Relaxed surfaces of CdSnSb2 (I-42d)

Miller indices refer to the conventional cell with roughly a = 6.6 Å, c = 13.0 Å. A slab's termination, or an adsorbate's site, needn't be the most stable one. Unless it was free, the lattice is the bulk crystal's, which may come from another functional.

A (312) slab (12 Cd, 24 Sb and 12 Sn atoms), relaxed in r2SCAN+rVV10 with the first 16 atoms held:
48
Lattice="7.9344 0 0 -2.816 17.6329 0 0 0 24.7173" pbc="T T F"
Sn 1.28 1.99 11.124
Cd 2.559 6.398 11.124
Cd 3.839 10.806 11.124
Sn 5.118 15.214 11.124
Sb 6.553 2.791 11.627
Sb -0.091 7.187 11.619
Sb 1.188 11.604 11.604
Sb 2.458 16.025 11.612
Cd 5.247 0.78 13.091
Cd 6.526 5.188 13.091
Sn -0.128 9.597 13.091
Sn 1.151 14.005 13.091
Sb 2.596 1.569 13.586
Sb 3.876 5.987 13.571
Sb 5.145 10.407 13.579
Sb -1.509 14.806 13.594
Sn 3.845 12.76 7.084
Sb 5.069 1.183 7.159
Sb 6.222 5.521 7.44
Sb -0.164 9.813 7.431
Sn 2.591 10.133 7.86
Cd 0.781 4.671 8.025
Cd 7.398 0.259 8.097
Sb 1.614 14.062 8.189
Cd 1.534 16.758 8.944
Sn 5.417 3.26 9.045
Sn 6.651 7.827 9.134
Cd -0.126 12.103 9.141
Sb 3.889 8.384 9.6
Sb 2.75 3.972 9.734
Sb 5.169 12.795 9.677
Sb -1.286 17.157 9.682
Sn 2.512 3.967 15.099
Sn 3.962 8.389 15.12
Cd -1.276 17.126 15.146
Cd 5.244 12.697 15.266
Sb 6.845 0.471 15.4
Sb 1.303 9.303 15.519
Sb -0.207 4.738 15.597
Sb 2.41 13.664 15.62
Sn 2.023 16.426 16.273
Cd -0.535 7.38 16.472
Cd 0.401 11.848 16.534
Sn 6.657 2.61 17.302
Sb 3.73 2.909 17.49
Sb 2.856 0.181 17.617
Sb 5.239 8.727 17.637
Sb 5.894 11.546 17.764
